Relaxed structures: Fd-3m LaPt2(111) on R-3m Pt2Te3(0001)

4 cells of LaPt2(111) on 7 of Pt2Te3(0001), with [1-10] along [41-50]; the film is strained by −3.7% and −3.7% in the plane and +3.8% along its normal. The learned potential PET-MAD placed the film on the substrate, for up to three pairs of terminations. DFT then relaxed up to 6 Å on each side of the interface, with the rest of the substrate held and the rest of the film rigid, and the same atoms of each slab alone.

The interface (24 La, 76 Pt and 42 Te atoms), relaxed in r2SCAN+rVV10:
142
Lattice="-2.0068 10.4278 0 -8.0274 -6.9519 0 0 0 43.2" pbc="T T F"
Te -8.038 -4.639 6.518
Te -6.031 -1.163 6.518
Te -2.017 -1.163 6.518
Te -8.038 2.313 6.518
Te -4.024 2.313 6.518
Te -6.031 5.789 6.518
Te -2.017 5.789 6.518
Pt -8.037 -2.323 7.913
Pt -4.024 -2.323 7.913
Pt -6.03 1.153 7.913
Pt -2.017 1.153 7.913
Pt -8.037 4.629 7.913
Pt -4.024 4.629 7.913
Pt -2.017 8.105 7.913
Te -6.032 -3.48 9.288
Te -8.038 -0.004 9.288
Te -4.025 -0.004 9.288
Te -0.011 -0.004 9.288
Te -6.032 3.472 9.288
Te -2.018 3.472 9.288
Te -4.025 6.948 9.288
Te -8.027 -4.635 11.986
Te -6.021 -1.159 11.986
Te -2.007 -1.159 11.986
Te -8.027 2.317 11.986
Te -4.014 2.317 11.986
Te -6.021 5.793 11.986
Te -2.007 5.793 11.986
Pt -8.027 -2.317 13.191
Pt -4.014 -2.317 13.191
Pt -6.021 1.159 13.191
Pt -2.007 1.159 13.191
Pt -8.027 4.635 13.191
Pt -4.014 4.635 13.191
Pt -2.007 8.11 13.191
Pt -6.021 -3.476 14.658
Pt -8.027 0 14.658
Pt -4.014 0 14.658
Pt 0 0 14.658
Pt -6.021 3.476 14.658
Pt -2.007 3.476 14.658
Pt -4.014 6.952 14.658
Te -8.027 -4.635 15.863
Te -6.021 -1.159 15.863
Te -2.007 -1.159 15.863
Te -8.027 2.317 15.863
Te -4.014 2.317 15.863
Te -6.021 5.793 15.863
Te -2.007 5.793 15.863
Te -5.928 1.16 18.407
Te -8.084 4.532 18.403
Te -4.092 4.717 18.401
Te -8.037 -2.319 18.464
Te -4.085 -2.342 18.481
Te -2.006 1.228 18.494
Te -1.963 8.068 18.491
Pt -6.082 -3.506 19.808
Pt -7.983 -0.036 19.816
Pt -6.03 3.476 19.796
Pt -2.012 3.542 19.81
Pt -4.006 0.063 19.874
Pt -9.998 3.433 19.872
Pt -4.082 6.937 19.869
Te -2.012 -1.158 21.15
Te -7.828 2.133 21.262
Te -3.962 2.596 21.264
Te -6.285 5.714 21.253
Te -7.89 -4.718 21.4
Te -6.015 -1.007 21.39
Te -2.143 5.729 21.384
Pt -6.004 -4.689 23.47
Pt -6.976 0.628 23.467
Pt -3.071 4.054 23.465
Pt -1.994 -1.167 23.646
La -8.024 -2.315 23.765
La -4.066 0.973 23.906
La -9.145 3.04 23.911
La -4.829 6.408 23.906
Pt -5.479 -3.185 25.733
Pt -8.538 0.32 25.738
Pt -2.007 2.869 25.727
Pt -7.51 -4.896 25.772
Pt -6.047 -0.593 25.758
Pt -6.544 2.04 25.791
Pt -4.497 3.733 25.796
Pt -6.987 4.659 25.792
Pt -2.472 5.483 25.752
Pt -3.507 -1.445 25.884
Pt -1.494 0.289 25.883
Pt -3.004 8.106 25.886
La -8.02 -2.322 27.338
La -4.022 1.162 27.419
La -9.009 2.9 27.422
La -5.009 6.351 27.42
Pt -5.05 -1.743 28.097
Pt -0.984 1.777 28.097
Pt -6.016 3.473 28.089
Pt -1.973 6.915 28.097
La -6.01 -4.618 28.685
La -1.996 -1.153 28.718
La -7.022 0.577 28.686
La -2.993 4.055 28.687
Pt -8.017 -6.367 30.404
Pt -8.519 -3.762 30.406
Pt -4.003 -2.891 30.404
Pt -6.514 -2.024 30.406
Pt -9.02 -1.153 30.404
Pt -4.506 -0.286 30.406
Pt -9.523 1.452 30.406
Pt -2.5 1.452 30.406
Pt -5.006 2.323 30.404
Pt -7.517 3.19 30.406
Pt -5.509 4.928 30.406
Pt -3.503 6.666 30.406
La -6.013 -4.626 32.111
La -1.999 -1.15 32.111
La -7.016 0.588 32.111
La -3.002 4.064 32.111
Pt -8.021 -2.309 32.719
Pt -4.007 1.167 32.719
Pt -9.024 2.905 32.719
Pt -5.011 6.381 32.719
La -5.008 -1.73 33.328
La -0.995 1.746 33.328
La -6.012 3.484 33.328
La -1.998 6.96 33.328
Pt -7 -3.473 35.081
Pt -7.505 -0.857 35.091
Pt -2.987 0.003 35.081
Pt -5.505 0.875 35.098
Pt -8.004 1.741 35.081
Pt -3.491 2.619 35.091
Pt -8.509 4.357 35.091
Pt -1.492 4.35 35.098
Pt -3.99 5.216 35.081
Pt -6.509 6.088 35.098
Pt -4.495 7.833 35.091
Pt -2.495 9.564 35.098
La -5.003 -1.72 36.663
La -0.989 1.756 36.663
La -6.007 3.494 36.663
La -1.993 6.97 36.663

The strained slab of Fd-3m LaPt2(111) alone (24 La and 48 Pt atoms), relaxed in r2SCAN+rVV10:
72
Lattice="-2.0068 10.4278 0 -8.0274 -6.9519 0 0 0 26.88" pbc="T T F"
Pt -6.009 -4.645 6.885
Pt -1.995 -1.169 6.885
Pt -7.012 0.569 6.885
Pt -2.998 4.045 6.885
La -8.018 -2.316 7.131
La -4.004 1.16 7.131
La -9.021 2.898 7.131
La -5.007 6.374 7.131
Pt -7.514 -4.932 9.147
Pt -3.5 -1.456 9.147
Pt -8.517 0.282 9.147
Pt -4.503 3.758 9.147
Pt -5.513 -3.195 9.151
Pt -6.014 -0.583 9.15
Pt -1.499 0.28 9.151
Pt -6.516 2.019 9.151
Pt -2 2.893 9.15
Pt -7.017 4.631 9.15
Pt -2.502 5.494 9.151
Pt -3.003 8.107 9.15
La -8.018 -2.324 10.726
La -4.004 1.152 10.726
La -9.021 2.89 10.726
La -5.008 6.366 10.726
Pt -5.003 -1.736 11.437
Pt -0.99 1.74 11.437
Pt -6.007 3.478 11.437
Pt -1.993 6.954 11.437
La -6.005 -4.628 12.04
La -1.992 -1.152 12.04
La -7.009 0.586 12.04
La -2.995 4.062 12.04
Pt -8.014 -6.375 13.748
Pt -8.517 -3.769 13.75
Pt -4 -2.899 13.748
Pt -9.017 -1.161 13.748
Pt -4.503 -0.293 13.75
Pt -9.52 1.445 13.75
Pt -5.003 2.315 13.748
Pt -5.506 4.921 13.75
Pt -6.511 -2.031 13.751
Pt -2.497 1.445 13.751
Pt -7.514 3.183 13.751
Pt -3.501 6.659 13.751
La -6.01 -4.633 15.456
La -1.996 -1.158 15.456
La -7.013 0.581 15.456
La -2.999 4.056 15.456
Pt -8.018 -2.317 16.063
Pt -4.005 1.159 16.063
Pt -9.022 2.897 16.063
Pt -5.008 6.373 16.063
La -5.005 -1.738 16.672
La -0.992 1.738 16.672
La -6.009 3.476 16.672
La -1.995 6.952 16.672
Pt -6.997 -3.481 18.426
Pt -7.502 -0.864 18.435
Pt -2.984 -0.005 18.426
Pt -5.503 0.867 18.442
Pt -8.001 1.733 18.426
Pt -3.489 2.612 18.435
Pt -8.506 4.35 18.435
Pt -1.489 4.343 18.442
Pt -3.987 5.209 18.426
Pt -6.506 6.081 18.442
Pt -4.492 7.826 18.435
Pt -2.492 9.557 18.442
La -5 -1.728 20.007
La -0.987 1.748 20.007
La -6.004 3.486 20.007
La -1.99 6.962 20.007

The interface (24 La, 76 Pt and 42 Te atoms), relaxed in r2SCAN+rVV10:
142
Lattice="-2.0068 10.4278 0 -8.0274 -6.9519 0 0 0 43.2" pbc="T T F"
Te -8.038 -4.639 6.744
Te -6.031 -1.163 6.744
Te -2.017 -1.163 6.744
Te -8.038 2.313 6.744
Te -4.024 2.313 6.744
Te -6.031 5.789 6.744
Te -2.017 5.789 6.744
Pt -8.037 -2.323 8.14
Pt -4.024 -2.323 8.14
Pt -6.03 1.153 8.14
Pt -2.017 1.153 8.14
Pt -8.037 4.629 8.14
Pt -4.024 4.629 8.14
Pt -2.017 8.105 8.14
Te -6.032 -3.48 9.514
Te -8.038 -0.004 9.514
Te -4.025 -0.004 9.514
Te -0.011 -0.004 9.514
Te -6.032 3.472 9.514
Te -2.018 3.472 9.514
Te -4.025 6.948 9.514
Te -8.027 -4.635 12.212
Te -6.021 -1.159 12.212
Te -2.007 -1.159 12.212
Te -8.027 2.317 12.212
Te -4.014 2.317 12.212
Te -6.021 5.793 12.212
Te -2.007 5.793 12.212
Pt -8.027 -2.317 13.417
Pt -4.014 -2.317 13.417
Pt -6.021 1.159 13.417
Pt -2.007 1.159 13.417
Pt -8.027 4.635 13.417
Pt -4.014 4.635 13.417
Pt -2.007 8.11 13.417
Pt -6.021 -3.476 14.884
Pt -8.027 0 14.884
Pt -4.014 0 14.884
Pt 0 0 14.884
Pt -6.021 3.476 14.884
Pt -2.007 3.476 14.884
Pt -4.014 6.952 14.884
Te -8.027 -4.635 16.09
Te -6.021 -1.159 16.09
Te -2.007 -1.159 16.09
Te -8.027 2.317 16.09
Te -4.014 2.317 16.09
Te -6.021 5.793 16.09
Te -2.007 5.793 16.09
Te -8.067 -2.526 18.556
Te -3.804 -2.165 18.629
Te -7.865 4.591 18.624
Te -3.963 4.459 18.697
Te -1.848 8.428 18.921
Te -2.225 1.054 19.247
Te -5.988 1.288 19.259
Pt -5.947 -3.53 19.729
Pt -3.875 7.076 19.889
Pt -8.095 0.03 20.211
Pt -2.072 3.47 20.205
Pt -7.961 -6.469 20.339
Pt -5.945 3.725 20.349
Pt -4.2 -0.23 20.523
Te -5.901 6.19 21.29
Te -6.351 -1.599 21.352
Te -2.054 5.78 21.38
La -2.648 8.75 22.148
Te -8.051 3.68 22.188
Te -0.669 2.413 22.334
La -6.512 1.036 22.75
Te -4.457 3.328 22.692
Te -3.341 -0.46 23.045
La -5.863 -3.752 23.761
La -2.679 5.07 24.48
Pt -5.613 4.372 24.91
Pt -0.664 2.792 24.972
Pt -1.736 7.821 24.95
Pt -4.993 -0.861 25.056
La -3.59 1.772 25.394
La -8.807 3.579 25.408
La -4.748 7.631 25.464
La -7.734 -1.203 25.659
Pt -6.787 5.609 26.963
Pt -7.258 -4 27.264
Pt -5.291 -2.251 27.341
Pt -1.221 1.213 27.283
Pt -6.247 3.006 27.278
Pt -1.76 3.826 27.278
Pt -4.277 4.763 27.288
Pt -2.761 9.037 27.302
Pt -3.252 -0.52 27.371
Pt -5.757 0.398 27.361
Pt -8.254 1.264 27.361
Pt -2.221 6.446 27.361
La -3.735 2.115 28.912
La -8.733 3.864 28.894
La -4.767 7.277 28.924
La -7.736 -1.406 29.02
Pt -5.71 -3.762 29.591
Pt -1.702 -0.223 29.633
Pt -6.727 1.536 29.644
Pt -2.73 4.961 29.62
La -4.735 -0.811 30.216
La -0.721 2.665 30.216
La -5.738 4.403 30.216
La -1.725 7.879 30.216
Pt -6.24 -5.156 31.922
Pt -4.233 -3.415 31.919
Pt -6.741 -2.548 31.921
Pt -2.226 -1.68 31.922
Pt -7.243 0.058 31.922
Pt -0.219 0.06 31.919
Pt -2.727 0.928 31.921
Pt -5.236 1.798 31.919
Pt -7.744 2.666 31.921
Pt -3.23 3.534 31.922
Pt -1.223 5.274 31.919
Pt -3.731 6.142 31.921
La -4.737 -0.81 33.666
La -0.724 2.666 33.666
La -5.741 4.404 33.666
La -1.727 7.88 33.666
Pt -7.746 -1.391 34.191
Pt -3.733 2.085 34.191
Pt -8.75 3.823 34.191
Pt -4.736 7.299 34.191
La -5.741 -3.709 35.227
La -1.727 -0.233 35.227
La -6.744 1.505 35.227
La -2.731 4.981 35.227
Pt -7.757 -5.43 36.48
Pt -8.252 -2.85 36.48
Pt -3.744 -1.954 36.48
Pt -6.225 -1.095 36.48
Pt -8.761 -0.216 36.48
Pt -4.239 0.626 36.48
Pt -9.256 2.364 36.48
Pt -2.211 2.381 36.48
Pt -4.747 3.26 36.48
Pt -7.228 4.119 36.48
Pt -5.242 5.84 36.48
Pt -3.215 7.595 36.48

The strained slab of Fd-3m LaPt2(111) alone (24 La and 48 Pt atoms), relaxed in r2SCAN+rVV10:
72
Lattice="-2.0068 10.4278 0 -8.0274 -6.9519 0 0 0 25.6" pbc="T T F"
La -5.737 -3.712 6.735
La -1.723 -0.236 6.735
La -6.74 1.502 6.735
La -2.726 4.978 6.735
Pt -4.734 -0.814 7.383
Pt -0.721 2.662 7.383
Pt -5.738 4.4 7.383
Pt -1.724 7.876 7.383
La -7.746 -1.402 8.078
La -3.732 2.074 8.078
La -8.749 3.812 8.078
La -4.736 7.288 8.078
Pt -7.243 -4.018 9.726
Pt -5.241 -2.286 9.707
Pt -3.229 -0.542 9.726
Pt -5.745 0.328 9.729
Pt -8.246 1.195 9.726
Pt -1.227 1.19 9.707
Pt -6.245 2.928 9.707
Pt -1.731 3.804 9.729
Pt -4.233 4.672 9.726
Pt -6.748 5.542 9.729
Pt -2.231 6.404 9.707
Pt -2.734 9.018 9.729
La -7.746 -1.404 11.462
La -3.732 2.072 11.462
La -8.749 3.81 11.462
La -4.736 7.286 11.462
Pt -5.742 -3.726 12.063
Pt -1.728 -0.25 12.063
Pt -6.745 1.488 12.063
Pt -2.732 4.964 12.063
La -4.738 -0.83 12.674
La -0.725 2.646 12.674
La -5.742 4.384 12.674
La -1.728 7.86 12.674
Pt -6.243 -5.175 14.379
Pt -4.236 -3.434 14.377
Pt -6.744 -2.567 14.379
Pt -2.23 -1.699 14.379
Pt -7.247 0.039 14.379
Pt -0.223 0.042 14.377
Pt -2.731 0.909 14.379
Pt -5.24 1.78 14.377
Pt -7.748 2.647 14.379
Pt -3.233 3.515 14.379
Pt -1.226 5.256 14.377
Pt -3.734 6.123 14.379
La -4.741 -0.829 16.124
La -0.727 2.647 16.124
La -5.744 4.385 16.124
La -1.731 7.861 16.124
Pt -7.75 -1.41 16.649
Pt -3.736 2.066 16.649
Pt -8.753 3.804 16.649
Pt -4.74 7.28 16.649
La -5.744 -3.727 17.685
La -1.731 -0.251 17.685
La -6.748 1.486 17.685
La -2.734 4.963 17.685
Pt -7.761 -5.449 18.938
Pt -8.256 -2.868 18.938
Pt -3.747 -1.973 18.938
Pt -6.229 -1.113 18.938
Pt -8.764 -0.235 18.938
Pt -4.242 0.607 18.938
Pt -9.259 2.345 18.938
Pt -2.215 2.363 18.938
Pt -4.75 3.241 18.938
Pt -7.232 4.101 18.938
Pt -5.246 5.822 18.938
Pt -3.218 7.577 18.938

The interface (24 La, 76 Pt and 42 Te atoms), relaxed in r2SCAN+rVV10:
142
Lattice="-2.0068 10.4278 0 -8.0274 -6.9519 0 0 0 44.8" pbc="T T F"
Te -8.038 -4.639 7.132
Te -6.031 -1.163 7.132
Te -2.017 -1.163 7.132
Te -8.038 2.313 7.132
Te -4.024 2.313 7.132
Te -6.031 5.789 7.132
Te -2.017 5.789 7.132
Pt -8.037 -2.323 8.528
Pt -4.024 -2.323 8.528
Pt -6.03 1.153 8.528
Pt -2.017 1.153 8.528
Pt -8.037 4.629 8.528
Pt -4.024 4.629 8.528
Pt -2.017 8.105 8.528
Te -6.032 -3.48 9.902
Te -8.038 -0.004 9.902
Te -4.025 -0.004 9.902
Te -0.011 -0.004 9.902
Te -6.032 3.472 9.902
Te -2.018 3.472 9.902
Te -4.025 6.948 9.902
Te -8.027 -4.635 12.6
Te -6.021 -1.159 12.6
Te -2.007 -1.159 12.6
Te -8.027 2.317 12.6
Te -4.014 2.317 12.6
Te -6.021 5.793 12.6
Te -2.007 5.793 12.6
Pt -8.027 -2.317 13.805
Pt -4.014 -2.317 13.805
Pt -6.021 1.159 13.805
Pt -2.007 1.159 13.805
Pt -8.027 4.635 13.805
Pt -4.014 4.635 13.805
Pt -2.007 8.11 13.805
Pt -6.021 -3.476 15.272
Pt -8.027 0 15.272
Pt -4.014 0 15.272
Pt 0 0 15.272
Pt -6.021 3.476 15.272
Pt -2.007 3.476 15.272
Pt -4.014 6.952 15.272
Te -8.027 -4.635 16.478
Te -6.021 -1.159 16.478
Te -2.007 -1.159 16.478
Te -8.027 2.317 16.478
Te -4.014 2.317 16.478
Te -6.021 5.793 16.478
Te -2.007 5.793 16.478
Te -8.032 -2.326 19.03
Te -6.027 1.136 18.978
Te -8.061 4.641 19
Te -3.998 4.644 18.993
Te -3.999 -2.282 19.113
Te -1.988 1.119 19.116
Te -2.053 8.102 19.102
Pt -6.023 3.478 20.322
Pt -6.046 -3.475 20.425
Pt -8.024 -0.013 20.41
Pt -1.997 3.491 20.423
Pt -4.005 0.037 20.502
Pt -10.013 3.442 20.506
Pt -4.046 6.94 20.502
Te -7.913 2.267 21.768
Te -4.03 2.44 21.764
Te -6.12 5.724 21.772
Te -8.039 -4.621 21.908
Te -6.029 -1.165 21.879
Te -1.976 5.789 21.896
Te -1.99 -1.175 22.161
La -4.134 0.434 24.191
La -9.604 3.391 24.179
La -4.3 6.622 24.189
La -8.003 -2.333 24.363
Pt -7.572 -4.894 26.136
Pt -5.994 -0.701 26.12
Pt -6.316 1.95 26.146
Pt -4.488 3.92 26.147
Pt -7.111 4.521 26.142
Pt -2.387 5.569 26.124
Pt -5.486 -3.312 26.202
Pt -3.444 -1.621 26.155
Pt -8.391 0.349 26.219
Pt -1.654 0.352 26.166
Pt -2.045 2.976 26.196
Pt -2.847 8.238 26.167
La -4.009 1.169 27.712
La -8.959 2.923 27.712
La -4.974 6.334 27.706
La -7.993 -2.32 27.816
Pt -4.98 -1.728 28.492
Pt -0.96 1.735 28.495
Pt -5.981 3.482 28.465
Pt -1.985 6.96 28.491
La -5.963 -4.638 29.094
La -1.968 -1.15 29.082
La -6.987 0.604 29.093
La -2.987 4.054 29.091
Pt -7.988 -6.371 30.79
Pt -8.491 -3.765 30.791
Pt -3.975 -2.895 30.79
Pt -6.485 -2.027 30.792
Pt -8.992 -1.157 30.79
Pt -4.478 -0.29 30.791
Pt -9.495 1.448 30.791
Pt -2.472 1.448 30.792
Pt -4.978 2.319 30.79
Pt -7.489 3.187 30.792
Pt -5.481 4.924 30.791
Pt -3.475 6.662 30.792
La -5.985 -4.631 32.493
La -1.971 -1.155 32.493
La -6.988 0.583 32.493
La -2.975 4.059 32.493
Pt -7.992 -2.316 33.096
Pt -3.978 1.16 33.096
Pt -8.995 2.898 33.096
Pt -4.981 6.374 33.096
La -4.983 -1.737 33.804
La -0.969 1.739 33.804
La -5.986 3.477 33.804
La -1.972 6.953 33.804
Pt -6.979 -3.466 35.401
Pt -7.501 -0.861 35.405
Pt -2.966 0.01 35.401
Pt -5.481 0.86 35.395
Pt -7.983 1.748 35.401
Pt -3.487 2.615 35.405
Pt -1.468 4.336 35.395
Pt -8.504 4.353 35.405
Pt -3.969 5.224 35.401
Pt -6.485 6.074 35.395
Pt -4.49 7.829 35.405
Pt -2.471 9.55 35.395
La -4.979 -1.723 37.444
La -0.966 1.753 37.444
La -5.983 3.491 37.444
La -1.969 6.967 37.444
Pt -5.973 -4.616 37.666
Pt -1.96 -1.14 37.666
Pt -6.977 0.598 37.666
Pt -2.963 4.074 37.666

The strained slab of Fd-3m LaPt2(111) alone (24 La and 48 Pt atoms), relaxed in r2SCAN+rVV10:
72
Lattice="-2.0068 10.4278 0 -8.0274 -6.9519 0 0 0 26.88" pbc="T T F"
La -8.002 -2.305 6.866
La -3.98 1.172 6.868
La -9.006 2.91 6.867
La -4.984 6.387 6.869
Pt -7.438 -5.092 8.463
Pt -5.652 -3.123 8.466
Pt -3.426 -1.616 8.463
Pt -5.845 -0.446 8.467
Pt -8.441 0.122 8.461
Pt -1.632 0.345 8.47
Pt -6.655 2.09 8.467
Pt -1.834 3.021 8.464
Pt -4.429 3.598 8.464
Pt -6.848 4.768 8.468
Pt -2.635 5.559 8.47
Pt -2.838 8.235 8.464
La -7.98 -2.317 10.208
La -3.966 1.162 10.21
La -8.983 2.895 10.21
La -4.969 6.375 10.211
Pt -4.965 -1.732 10.816
Pt -0.951 1.743 10.816
Pt -5.968 3.482 10.816
Pt -1.954 6.957 10.816
La -5.965 -4.623 11.426
La -1.952 -1.147 11.428
La -6.968 0.591 11.427
La -2.955 4.067 11.428
Pt -7.978 -6.37 13.139
Pt -8.481 -3.764 13.141
Pt -3.964 -2.894 13.139
Pt -6.475 -2.026 13.141
Pt -8.981 -1.156 13.139
Pt -4.467 -0.288 13.141
Pt -9.484 1.45 13.141
Pt -2.461 1.45 13.141
Pt -4.968 2.32 13.139
Pt -7.479 3.188 13.141
Pt -5.471 4.926 13.141
Pt -3.465 6.664 13.141
La -5.974 -4.63 14.842
La -1.961 -1.154 14.842
La -6.978 0.584 14.842
La -2.964 4.06 14.842
Pt -7.981 -2.314 15.446
Pt -3.967 1.162 15.446
Pt -8.985 2.9 15.446
Pt -4.971 6.376 15.446
La -4.972 -1.735 16.153
La -0.959 1.741 16.153
La -5.976 3.479 16.153
La -1.962 6.955 16.153
Pt -5.471 0.861 17.745
Pt -1.457 4.337 17.745
Pt -6.474 6.075 17.745
Pt -2.461 9.551 17.745
Pt -6.969 -3.464 17.75
Pt -7.49 -0.86 17.755
Pt -2.955 0.012 17.75
Pt -7.972 1.75 17.75
Pt -3.477 2.616 17.755
Pt -8.494 4.354 17.755
Pt -3.959 5.226 17.75
Pt -4.48 7.83 17.755
La -4.969 -1.721 19.793
La -0.955 1.755 19.793
La -5.973 3.493 19.793
La -1.959 6.969 19.793
Pt -5.963 -4.614 20.015
Pt -1.949 -1.138 20.015
Pt -6.967 0.6 20.015
Pt -2.953 4.075 20.015
